Relaxed structures from a DFT study of Ta in place of Ti at the head-to-tail 90° domain wall on (101) in tetragonal PbTiO3

They can include metastable forms and reference structures, such as a clean host or a free molecule. Learned potentials proposed many of the starting structures, and made any amorphous part.

The defect with the wall at one place (O156Pb52TaTi51, charge +1), relaxed in r2SCAN+rVV10:
260
Lattice="5.7218 7.7498 0 -5.7218 7.7498 0 3.587 -0.0001 37.0891" pbc="T T T"
O -4.188 5.813 0.41
O 1.534 5.813 0.411
O -4.188 9.688 0.41
O 1.534 9.688 0.41
O -1.317 1.938 0.469
O -1.317 5.813 0.468
O -1.316 9.688 0.469
O -1.316 13.563 0.469
O 0.133 3.876 1.835
O 0.133 7.751 1.835
O 5.854 7.751 1.835
O 0.132 11.626 1.835
Ti -0.052 1.938 2.101
Ti -0.052 5.813 2.1
Ti -0.052 9.688 2.101
Ti -0.052 13.563 2.101
Pb 2.713 3.876 2.231
Pb -3.009 7.751 2.231
Pb 2.713 7.751 2.231
Pb 2.713 11.625 2.231
O 1.484 1.938 3.274
O -1.377 5.813 3.287
O 1.484 5.813 3.274
O 4.344 5.813 3.287
O -1.378 9.688 3.287
O 1.484 9.688 3.274
O 4.344 9.688 3.287
O 1.484 13.563 3.274
O 2.803 3.876 4.691
O -2.919 7.751 4.691
O 2.803 7.751 4.691
O 2.803 11.626 4.691
Ti -3.166 5.813 4.961
Ti 2.556 5.813 4.961
Ti -3.166 9.688 4.961
Ti 2.556 9.688 4.961
Pb -0.421 3.876 5.071
Pb -0.421 7.751 5.071
Pb 5.301 7.751 5.071
Pb -0.421 11.626 5.071
O 1.247 1.938 6.139
O -1.607 5.813 6.133
O 1.247 5.813 6.139
O 4.115 5.813 6.132
O -1.607 9.688 6.132
O 1.247 9.688 6.139
O 4.115 9.688 6.132
O 1.247 13.563 6.139
O -0.299 3.876 7.557
O -0.299 7.751 7.557
O 5.423 7.751 7.556
O -0.299 11.626 7.556
Ti -0.555 1.938 7.816
Ti -0.555 5.813 7.816
Ti -0.555 9.688 7.816
Ti -0.555 13.563 7.816
Pb 2.186 3.876 7.93
Pb -3.536 7.751 7.93
Pb 2.185 7.751 7.929
Pb 2.185 11.626 7.93
O 1.014 1.938 8.99
O -1.862 5.813 8.999
O 1.014 5.813 8.99
O 3.86 5.813 8.999
O -1.862 9.688 8.999
O 1.014 9.688 8.99
O 3.86 9.688 8.999
O 1.014 13.563 8.99
O 2.32 3.876 10.415
O -3.401 7.75 10.415
O 2.32 7.751 10.415
O 2.32 11.626 10.415
Ti 2.074 1.938 10.67
Ti 2.074 5.813 10.67
Ti 2.074 9.688 10.67
Ti 2.074 13.563 10.67
Pb -0.914 3.876 10.774
Pb -0.914 7.75 10.774
Pb 4.808 7.751 10.774
Pb -0.914 11.625 10.774
O -2.082 5.813 11.844
O 3.64 5.813 11.841
O -2.082 9.688 11.842
O 3.64 9.688 11.842
O 0.763 1.938 11.86
O 0.763 5.813 11.86
O 0.763 9.688 11.86
O 0.762 13.563 11.86
O -0.758 3.876 13.253
O -0.758 7.75 13.253
O 4.963 7.751 13.252
O -0.759 11.625 13.252
Ti -0.942 5.813 13.519
Ti 4.778 5.813 13.516
Ti -0.943 9.688 13.518
Ti 4.779 9.688 13.518
Pb 1.797 3.874 13.593
Pb -3.925 7.75 13.593
Pb 1.797 7.751 13.593
Pb 1.797 11.626 13.593
O 0.57 1.937 14.664
O -2.298 5.813 14.725
O 0.571 5.813 14.664
O 3.422 5.813 14.719
O -2.3 9.688 14.722
O 0.57 9.689 14.664
O 3.422 9.688 14.722
O 0.569 13.563 14.664
O 1.964 3.874 16.087
O -3.757 7.75 16.087
O 1.964 7.752 16.087
O 1.965 11.626 16.087
Ti 2.159 1.936 16.327
Ti 2.155 5.813 16.324
Ti 2.159 9.69 16.327
Ti 2.161 13.563 16.329
Pb -0.602 3.876 16.444
Pb -0.602 7.75 16.444
Pb 5.121 7.748 16.435
Pb -0.601 11.628 16.435
O 0.611 1.938 17.512
O -2.252 5.813 17.541
O 0.609 5.813 17.511
O 3.47 5.813 17.529
O -2.249 9.688 17.535
O 0.611 9.688 17.512
O 3.473 9.688 17.535
O 0.61 13.563 17.51
O -0.715 3.875 18.935
O 5.004 7.749 18.925
O -0.715 7.751 18.935
O -0.718 11.626 18.925
Ti -0.461 5.813 19.177
Ti 5.265 5.813 19.17
Ti -0.467 9.695 19.167
Ti 5.255 9.681 19.167
Pb 2.521 3.87 19.266
Pb -3.2 7.74 19.295
Pb 2.521 7.756 19.266
Pb 2.521 11.635 19.295
O 0.832 1.939 20.371
O -2.019 5.813 20.384
O 0.844 5.813 20.365
O 3.695 5.813 20.357
O -2.026 9.684 20.367
O 0.831 9.687 20.371
O 3.696 9.691 20.367
O 0.839 13.563 20.368
O 2.368 3.874 21.776
O -3.324 7.742 21.8
O 2.368 7.752 21.776
O 2.398 11.633 21.799
Ti 2.649 1.939 22.037
Ti 2.654 5.813 22.004
Ti 2.649 9.687 22.037
Pb -0.09 3.804 22.054
Pb 5.635 7.727 22.138
Pb -0.09 7.822 22.054
Pb -0.087 11.649 22.138
Ti 2.676 13.563 22.069
O 1.063 1.935 23.205
O 1.061 5.813 23.191
O 3.942 5.813 23.205
O -1.776 9.7 23.229
O 1.063 9.691 23.205
O 3.946 9.675 23.229
O 1.087 13.563 23.221
O -1.735 5.812 23.268
O -0.253 3.862 24.621
O 5.486 7.746 24.635
O -0.254 7.763 24.621
O -0.235 11.63 24.635
Ta -0.049 5.813 24.837
Ti 5.732 5.813 24.906
Ti -0.007 9.707 24.883
Ti 5.715 9.669 24.883
Pb 3.003 3.872 25.023
Pb -2.833 7.816 25.046
Pb 3.003 7.754 25.023
Pb 2.889 11.56 25.046
O 1.311 1.926 26.057
O -1.577 5.813 26.07
O 1.318 5.813 26.075
O 4.167 5.813 26.067
O -1.565 9.688 26.063
O 1.311 9.7 26.057
O 4.157 9.687 26.063
O 1.317 13.563 26.084
O 2.869 3.874 27.495
O -2.862 7.753 27.489
O 2.869 7.752 27.495
O 2.86 11.623 27.49
Ti 3.116 1.943 27.778
Ti 3.114 5.813 27.773
Ti 3.116 9.683 27.779
Ti 3.091 13.563 27.785
Pb 0.366 3.862 27.927
Pb 0.366 7.764 27.927
Pb 6.076 7.753 27.914
Pb 0.354 11.623 27.915
O 1.556 1.94 28.938
O -1.304 5.813 28.938
O 1.554 5.813 28.936
O 4.428 5.813 28.942
O -1.288 9.686 28.942
O 1.556 9.686 28.938
O 4.434 9.69 28.943
O 1.552 13.563 28.943
O 0.263 3.875 30.363
O 0.264 7.751 30.364
O 5.985 7.751 30.367
O 0.264 11.625 30.367
Ti 0.512 5.813 30.646
Ti 6.229 5.813 30.654
Ti 0.51 9.691 30.652
Ti 6.232 9.685 30.652
Pb 3.484 3.877 30.775
Pb -2.235 7.749 30.775
Pb 3.484 7.749 30.775
Pb 3.487 11.627 30.775
O 1.829 1.938 31.814
O -1.048 5.813 31.806
O 1.829 5.813 31.811
O 4.672 5.813 31.809
O -1.047 9.687 31.808
O 1.829 9.688 31.814
O 4.675 9.689 31.808
O 1.828 13.563 31.815
O 3.375 3.876 33.232
O -2.346 7.75 33.233
O 3.375 7.75 33.233
O 3.375 11.626 33.233
Ti 3.61 1.938 33.513
Ti 3.609 5.813 33.515
Ti 3.61 9.688 33.513
Ti 3.611 13.563 33.513
Pb 0.87 3.875 33.63
Pb 0.87 7.751 33.631
Pb 6.593 7.75 33.632
Pb 0.872 11.626 33.632
O 2.056 1.938 34.67
O -0.789 5.813 34.684
O 2.055 5.813 34.67
O 4.932 5.813 34.686
O -0.789 9.688 34.685
O 2.056 9.688 34.67
O 4.932 9.688 34.685
O 2.056 13.563 34.671
O 0.735 3.876 36.081
O 0.735 7.75 36.081
O 6.457 7.751 36.082
O 0.735 11.625 36.082
Ti 0.907 5.813 36.371
Ti 6.629 5.813 36.371
Ti 0.907 9.688 36.371
Ti 6.629 9.688 36.371
Pb 3.881 3.875 36.46
Pb -1.841 7.751 36.46
Pb 3.881 7.751 36.46
Pb 3.881 11.625 36.46

The defect with the wall at one place (O156Pb52TaTi51, charge +1), relaxed in r2SCAN+rVV10:
260
Lattice="5.7218 7.7498 0 -5.7218 7.7498 0 2.1353 -0.0001 37.0891" pbc="T T T"
O 1.106 1.938 0.398
O 1.106 5.814 0.398
O 1.106 9.69 0.398
O 1.107 13.563 0.398
O -1.746 5.814 0.456
O 3.974 5.813 0.459
O -1.746 9.688 0.458
O 3.976 9.688 0.457
O -0.287 3.875 1.824
O -0.287 7.752 1.824
O 5.433 7.75 1.824
O -0.289 11.626 1.824
Ti -0.489 1.936 2.063
Ti -0.485 5.813 2.061
Ti -0.488 9.69 2.063
Ti -0.49 13.563 2.064
Pb 2.268 3.876 2.181
Pb -3.454 7.748 2.172
Pb 2.268 7.749 2.181
Pb 2.268 11.627 2.172
O 1.063 1.939 3.248
O 1.065 5.813 3.248
O 1.063 9.687 3.248
O 1.063 13.563 3.246
O -1.797 5.813 3.268
O 3.927 5.813 3.278
O -1.799 9.687 3.272
O 3.923 9.689 3.272
O 2.389 3.875 4.673
O -3.333 7.749 4.663
O 2.389 7.751 4.673
O 2.389 11.626 4.663
Ti -3.594 5.812 4.908
Ti 2.133 5.812 4.914
Ti -3.584 9.681 4.905
Ti 2.138 9.694 4.905
Pb -0.852 3.87 5.004
Pb 4.871 7.74 5.031
Pb -0.852 7.755 5.004
Pb -0.851 11.635 5.031
O 0.841 1.941 6.11
O -2.024 5.812 6.094
O 0.83 5.813 6.103
O 3.692 5.812 6.12
O -2.024 9.69 6.103
O 0.841 9.684 6.109
O 3.698 9.686 6.103
O 0.832 13.563 6.105
O -0.698 3.874 7.515
O 4.994 7.742 7.537
O -0.699 7.751 7.514
O -0.727 11.632 7.537
Ti -0.986 5.812 7.743
Ti -0.981 1.938 7.775
Pb 1.758 3.803 7.79
Ti 4.714 5.812 7.806
Pb 1.758 7.82 7.789
Ti -0.981 9.686 7.775
Pb -3.968 7.726 7.874
Pb 1.755 11.648 7.875
O 0.605 1.934 8.942
O -2.274 5.812 8.944
O 0.608 5.814 8.926
O 0.605 9.69 8.941
O 3.403 5.812 9.004
O -2.277 9.676 8.966
O 3.445 9.7 8.966
O 0.581 13.562 8.957
O 1.917 3.862 10.36
O -3.823 7.746 10.373
O 1.918 7.763 10.36
O 1.898 11.629 10.373
Ti 1.668 1.919 10.621
Ta 1.711 5.812 10.575
Ti 1.669 9.705 10.62
Ti 1.651 13.562 10.643
Pb -1.343 3.87 10.759
Pb -1.343 7.754 10.76
Pb 4.496 7.815 10.781
Pb -1.226 11.558 10.781
O 0.349 1.925 11.793
O -2.506 5.812 11.805
O 0.342 5.812 11.81
O 3.239 5.813 11.807
O -2.496 9.687 11.8
O 0.349 9.699 11.793
O 3.227 9.687 11.8
O 0.344 13.562 11.82
O -1.207 3.873 13.232
O -1.208 7.752 13.233
O 4.524 7.752 13.225
O -1.198 11.622 13.225
Ti -1.451 5.812 13.508
Ti 4.294 5.812 13.521
Ti -1.453 9.684 13.514
Ti 4.269 9.691 13.514
Pb -4.412 7.752 13.649
Pb 1.31 11.623 13.648
Pb 1.297 3.861 13.662
Pb 1.297 7.765 13.662
O 0.107 1.938 14.672
O -2.765 5.812 14.678
O 0.11 5.813 14.671
O 2.966 5.812 14.675
O -2.771 9.69 14.678
O 0.107 9.686 14.672
O 2.951 9.686 14.678
O 0.112 13.562 14.678
O 1.401 3.874 16.097
O -4.318 7.75 16.1
O 1.402 7.751 16.097
O 1.403 11.625 16.1
Ti 1.158 1.934 16.384
Ti 1.156 5.813 16.378
Ti 1.159 9.691 16.384
Ti 1.162 13.563 16.386
Pb -1.814 3.877 16.506
Pb -1.814 7.75 16.506
Pb 3.904 7.749 16.506
Pb -1.818 11.627 16.507
O -0.162 1.937 17.547
O -3.003 5.813 17.54
O -0.162 5.813 17.543
O 2.716 5.812 17.538
O -3.007 9.689 17.54
O -0.161 9.688 17.547
O 2.716 9.687 17.54
O -0.159 13.563 17.548
O -1.704 3.876 18.963
O -1.705 7.75 18.963
O 4.016 7.75 18.964
O -1.705 11.625 18.964
Ti -1.937 5.813 19.245
Ti 3.783 5.813 19.243
Ti -1.938 9.688 19.243
Ti 3.784 9.688 19.243
Pb 0.803 3.876 19.36
Pb 6.523 7.75 19.361
Pb 0.803 7.751 19.36
Pb 0.801 11.626 19.361
O 2.46 1.938 20.415
O -0.384 5.813 20.4
O 2.46 5.813 20.414
O 5.337 5.813 20.401
O -0.384 9.688 20.401
O 2.46 9.688 20.415
O 5.338 9.688 20.401
O 2.461 13.563 20.415
O 0.937 3.876 21.81
O 0.938 7.751 21.81
O 6.659 7.751 21.812
O 0.937 11.626 21.811
Ti 0.768 1.938 22.099
Ti 0.768 5.813 22.099
Ti 0.768 9.688 22.099
Ti 0.767 13.563 22.1
Pb 3.517 3.876 22.189
Pb -2.204 7.751 22.189
Pb 3.518 7.751 22.189
Pb 3.517 11.626 22.189
O 2.275 1.939 23.229
O 2.275 5.813 23.229
O 2.275 9.688 23.229
O 2.274 13.563 23.23
O -0.597 5.813 23.286
O 5.125 5.813 23.286
O -0.597 9.688 23.286
O 5.125 9.688 23.286
O 3.676 3.876 24.653
O -2.046 7.751 24.653
O 3.676 7.751 24.653
O 3.676 11.626 24.653
Ti -1.864 5.813 24.918
Ti 3.858 5.813 24.918
Ti -1.864 9.688 24.918
Ti 3.857 9.688 24.918
Pb 1.09 3.876 25.048
Pb 1.091 7.751 25.048
Pb 6.812 7.751 25.048
Pb 1.091 11.626 25.048
O 2.323 1.939 26.093
O -0.537 5.813 26.104
O 2.323 5.813 26.093
O 5.185 5.814 26.104
O -0.537 9.688 26.104
O 2.323 9.688 26.093
O 5.184 9.688 26.104
O 2.323 13.563 26.093
O 1.002 3.876 27.509
O 1.002 7.751 27.509
O 6.724 7.751 27.509
O 1.002 11.626 27.509
Ti 1.249 1.939 27.779
Ti 1.249 5.814 27.778
Ti 1.249 9.689 27.778
Ti 1.249 13.564 27.779
Pb 4.226 3.876 27.89
Pb -1.496 7.751 27.889
Pb 4.226 7.751 27.889
Pb 4.226 11.626 27.889
O 2.558 1.939 28.958
O -0.31 5.814 28.951
O 2.558 5.814 28.958
O 5.411 5.814 28.951
O -0.311 9.688 28.951
O 2.557 9.688 28.958
O 5.411 9.689 28.951
O 2.557 13.564 28.958
O 4.104 3.876 30.376
O -1.619 7.751 30.376
O 4.103 7.751 30.375
O 4.103 11.626 30.375
Ti -1.361 5.813 30.635
Ti 4.361 5.814 30.635
Ti -1.361 9.688 30.635
Ti 4.361 9.689 30.635
Pb 1.621 3.876 30.749
Pb 1.621 7.751 30.749
Pb 7.343 7.751 30.749
Pb 1.62 11.626 30.749
O 2.791 1.939 31.81
O -0.055 5.813 31.819
O 2.791 5.814 31.81
O 5.667 5.814 31.819
O -0.055 9.688 31.819
O 2.791 9.689 31.81
O 5.667 9.689 31.819
O 2.791 13.563 31.81
O 1.486 3.876 33.236
O 1.485 7.751 33.236
O 7.207 7.751 33.236
O 1.485 11.626 33.236
Ti 1.733 1.939 33.491
Ti 1.733 5.814 33.491
Ti 1.733 9.688 33.491
Ti 1.733 13.563 33.49
Pb 4.722 3.876 33.596
Pb -0.999 7.751 33.596
Pb 4.723 7.751 33.596
Pb 4.723 11.625 33.596
O 3.043 1.938 34.682
O 0.167 5.814 34.664
O 3.043 5.814 34.682
O 5.889 5.814 34.665
O 0.167 9.689 34.664
O 3.043 9.689 34.682
O 5.889 9.688 34.664
O 3.043 13.563 34.682
O 4.568 3.876 36.076
O -1.154 7.751 36.075
O 4.568 7.751 36.076
O 4.568 11.626 36.075
Ti -0.966 5.813 36.341
Ti 4.754 5.813 36.343
Ti -0.967 9.688 36.343
Ti 4.755 9.688 36.343
Pb 2.017 3.874 36.416
Pb 7.739 7.75 36.415
Pb 2.017 7.751 36.416
Pb 2.018 11.626 36.415

The defect with the wall at one place (O156Pb52TaTi51, charge +1), relaxed in r2SCAN+rVV10:
260
Lattice="5.7218 7.7498 0 -5.7218 7.7498 0 3.587 -0.0001 37.0891" pbc="T T T"
O -4.196 5.813 0.415
O 1.526 5.813 0.415
O -4.196 9.688 0.415
O 1.526 9.688 0.415
O -1.326 1.938 0.473
O -1.326 5.813 0.473
O -1.326 9.688 0.473
O -1.326 13.563 0.473
O 0.126 3.876 1.84
O 0.126 7.751 1.84
O 5.848 7.751 1.84
O 0.126 11.626 1.84
Ti -0.063 1.938 2.095
Ti -0.063 5.813 2.095
Ti -0.063 9.688 2.095
Ti -0.063 13.563 2.095
Pb 2.7 3.876 2.22
Pb -3.022 7.751 2.22
Pb 2.7 7.751 2.22
Pb 2.7 11.626 2.22
O 1.477 1.938 3.275
O -1.384 5.813 3.289
O 1.477 5.813 3.275
O 4.339 5.813 3.29
O -1.383 9.688 3.289
O 1.477 9.688 3.275
O 4.338 9.688 3.289
O 1.477 13.563 3.274
O 2.798 3.876 4.692
O -2.923 7.751 4.692
O 2.798 7.751 4.692
O 2.798 11.626 4.692
Ti -3.175 5.813 4.952
Ti 2.546 5.813 4.953
Ti -3.175 9.688 4.952
Ti 2.546 9.688 4.952
Pb -0.432 3.876 5.056
Pb -0.432 7.751 5.056
Pb 5.29 7.75 5.056
Pb -0.432 11.626 5.056
O 1.242 1.939 6.138
O -1.612 5.813 6.129
O 1.242 5.813 6.139
O 4.11 5.813 6.13
O -1.612 9.688 6.129
O 1.242 9.688 6.138
O 4.11 9.688 6.129
O 1.242 13.563 6.137
O -0.301 3.876 7.555
O -0.301 7.751 7.555
O 5.421 7.751 7.554
O -0.301 11.626 7.554
Ti -0.563 1.938 7.803
Ti -0.562 5.813 7.802
Ti -0.563 9.689 7.803
Ti -0.562 13.563 7.804
Pb 2.176 3.877 7.913
Pb 2.176 7.75 7.913
Pb -3.545 7.752 7.911
Pb 2.176 11.625 7.911
O 1.01 1.939 8.985
O -1.865 5.813 8.993
O 1.01 5.813 8.986
O 3.858 5.814 8.995
O -1.866 9.689 8.993
O 1.01 9.688 8.984
O 3.856 9.688 8.993
O 1.012 13.563 8.982
O 2.318 3.876 10.411
O -3.403 7.752 10.409
O 2.317 7.75 10.411
O 2.319 11.625 10.409
Ti 2.067 1.94 10.655
Pb -0.92 3.878 10.746
Ti 2.068 5.813 10.66
Pb -0.92 7.749 10.746
Ti 2.067 9.687 10.655
Ti 2.071 13.563 10.652
Pb 4.8 7.748 10.754
Pb -0.922 11.628 10.754
O -2.081 5.814 11.828
O 3.635 5.814 11.836
O -2.083 9.687 11.831
O 3.639 9.69 11.831
O 0.761 13.563 11.847
O 0.76 1.937 11.853
O 0.758 5.813 11.856
O 0.76 9.69 11.854
O -0.757 3.877 13.239
O -0.756 7.749 13.239
O 4.965 7.752 13.246
O -0.758 11.625 13.246
Ti -0.93 5.813 13.493
Ti 4.787 5.813 13.503
Ti -0.94 9.679 13.488
Ti 4.782 9.697 13.489
Pb 1.812 3.884 13.588
Pb 1.812 7.741 13.588
Pb -3.914 7.754 13.557
Pb 1.807 11.621 13.557
O 0.578 13.564 14.64
O 0.567 1.935 14.656
O -2.298 5.814 14.697
O 0.574 5.813 14.654
O 3.433 5.814 14.718
O -2.293 9.694 14.704
O 0.567 9.692 14.656
O 3.429 9.682 14.704
O 1.986 3.883 16.078
O 1.985 7.743 16.079
O -3.763 7.752 16.061
O 1.959 11.625 16.061
Ti 2.168 1.936 16.316
Ti 2.193 5.813 16.345
Pb 5.137 7.832 16.339
Ti 2.168 9.69 16.317
Pb -0.585 11.543 16.339
Ti 2.178 13.563 16.282
Pb -0.58 3.899 16.426
Pb -0.581 7.726 16.426
O 0.613 1.945 17.492
O -2.245 5.813 17.498
O 0.636 5.813 17.506
O -2.24 9.677 17.517
O 0.613 9.682 17.491
O 3.481 9.699 17.517
O 0.609 13.563 17.476
O 3.519 5.813 17.555
O -0.706 3.88 18.911
O -0.706 7.746 18.911
O 5.001 7.765 18.896
O -0.721 11.611 18.895
Ta 5.194 5.813 19.113
Ti -0.471 5.813 19.19
Ti -0.488 9.669 19.168
Ti 5.234 9.707 19.168
Pb 2.409 3.81 19.319
Pb -3.199 7.753 19.297
Pb 2.408 7.816 19.319
Pb 2.522 11.622 19.298
O 0.834 1.951 20.339
O -2.038 9.688 20.346
O 0.834 9.675 20.338
O 3.684 9.688 20.346
O -2.027 5.813 20.351
O 0.84 5.813 20.365
O 3.674 5.813 20.353
O 0.841 13.563 20.353
O 2.378 3.873 21.768
O -3.335 7.752 21.775
O 2.378 7.753 21.768
O 2.387 11.623 21.775
Ti 2.631 1.934 22.058
Ti 2.607 5.813 22.063
Ti 2.631 9.692 22.059
Ti 2.63 13.563 22.052
Pb -0.13 3.873 22.195
Pb -0.13 7.752 22.195
Pb 5.603 7.763 22.206
Pb -0.119 11.612 22.206
O 1.072 1.937 23.218
O -1.78 5.813 23.224
O 1.067 5.813 23.223
O 3.933 5.813 23.219
O -1.774 9.69 23.224
O 1.072 9.689 23.219
O 3.948 9.685 23.224
O 1.069 13.562 23.216
O -0.225 3.875 24.646
O -0.225 7.75 24.646
O 5.497 7.75 24.643
O -0.225 11.625 24.643
Ti 0.018 5.813 24.932
Ti 5.745 5.813 24.924
Ti 0.021 9.685 24.93
Ti 5.743 9.691 24.93
Pb 2.994 3.877 25.056
Pb -2.73 7.749 25.056
Pb 2.994 7.748 25.056
Pb 2.991 11.626 25.056
O 1.337 1.938 26.095
O -1.538 5.813 26.089
O 1.336 5.813 26.096
O 4.185 5.813 26.087
O -1.536 9.688 26.089
O 1.337 9.687 26.096
O 4.186 9.687 26.089
O 1.338 13.562 26.092
O 2.884 3.875 27.513
O 2.884 7.75 27.514
O -2.838 7.75 27.513
O 2.884 11.625 27.513
Ti 3.131 1.938 27.791
Ti 3.131 5.813 27.791
Ti 3.131 9.688 27.791
Ti 3.13 13.563 27.793
Pb 0.384 3.875 27.92
Pb 0.384 7.75 27.92
Pb 6.104 7.751 27.919
Pb 0.383 11.625 27.919
O 1.57 1.938 28.955
O -1.278 5.813 28.963
O 1.571 5.813 28.955
O 4.444 5.813 28.962
O -1.278 9.688 28.962
O 1.57 9.688 28.955
O 4.444 9.688 28.962
O 1.57 13.562 28.954
O 0.267 3.875 30.38
O 0.268 7.75 30.38
O 5.989 7.75 30.379
O 0.267 11.625 30.38
Ti 0.516 5.813 30.654
Ti 6.237 5.813 30.654
Ti 0.515 9.688 30.654
Ti 6.237 9.688 30.654
Pb 3.493 3.875 30.775
Pb -2.229 7.75 30.776
Pb 3.493 7.75 30.775
Pb 3.493 11.625 30.776
O 1.829 1.938 31.827
O -1.047 5.813 31.82
O 1.829 5.813 31.827
O 4.674 5.813 31.82
O -1.048 9.688 31.82
O 1.829 9.688 31.827
O 4.674 9.688 31.82
O 1.829 13.563 31.826
O 3.368 3.875 33.244
O -2.353 7.75 33.244
O 3.368 7.75 33.244
O 3.368 11.625 33.244
Ti 3.607 1.938 33.514
Ti 3.606 5.813 33.514
Ti 3.606 9.688 33.514
Ti 3.607 13.563 33.514
Pb 0.87 3.875 33.626
Pb 0.87 7.75 33.626
Pb 6.592 7.75 33.626
Pb 0.87 11.625 33.626
O 2.047 1.938 34.678
O -0.798 5.813 34.694
O 2.047 5.813 34.678
O 4.923 5.813 34.694
O -0.798 9.688 34.694
O 2.047 9.688 34.678
O 4.924 9.688 34.694
O 2.047 13.563 34.678
O 0.724 3.875 36.088
O 0.724 7.75 36.088
O 6.446 7.75 36.088
O 0.724 11.625 36.088
Ti 0.901 5.813 36.368
Ti 6.623 5.813 36.368
Ti 0.901 9.688 36.368
Ti 6.623 9.688 36.368
Pb 3.879 3.876 36.452
Pb -1.843 7.75 36.452
Pb 3.879 7.751 36.452
Pb 3.879 11.626 36.452
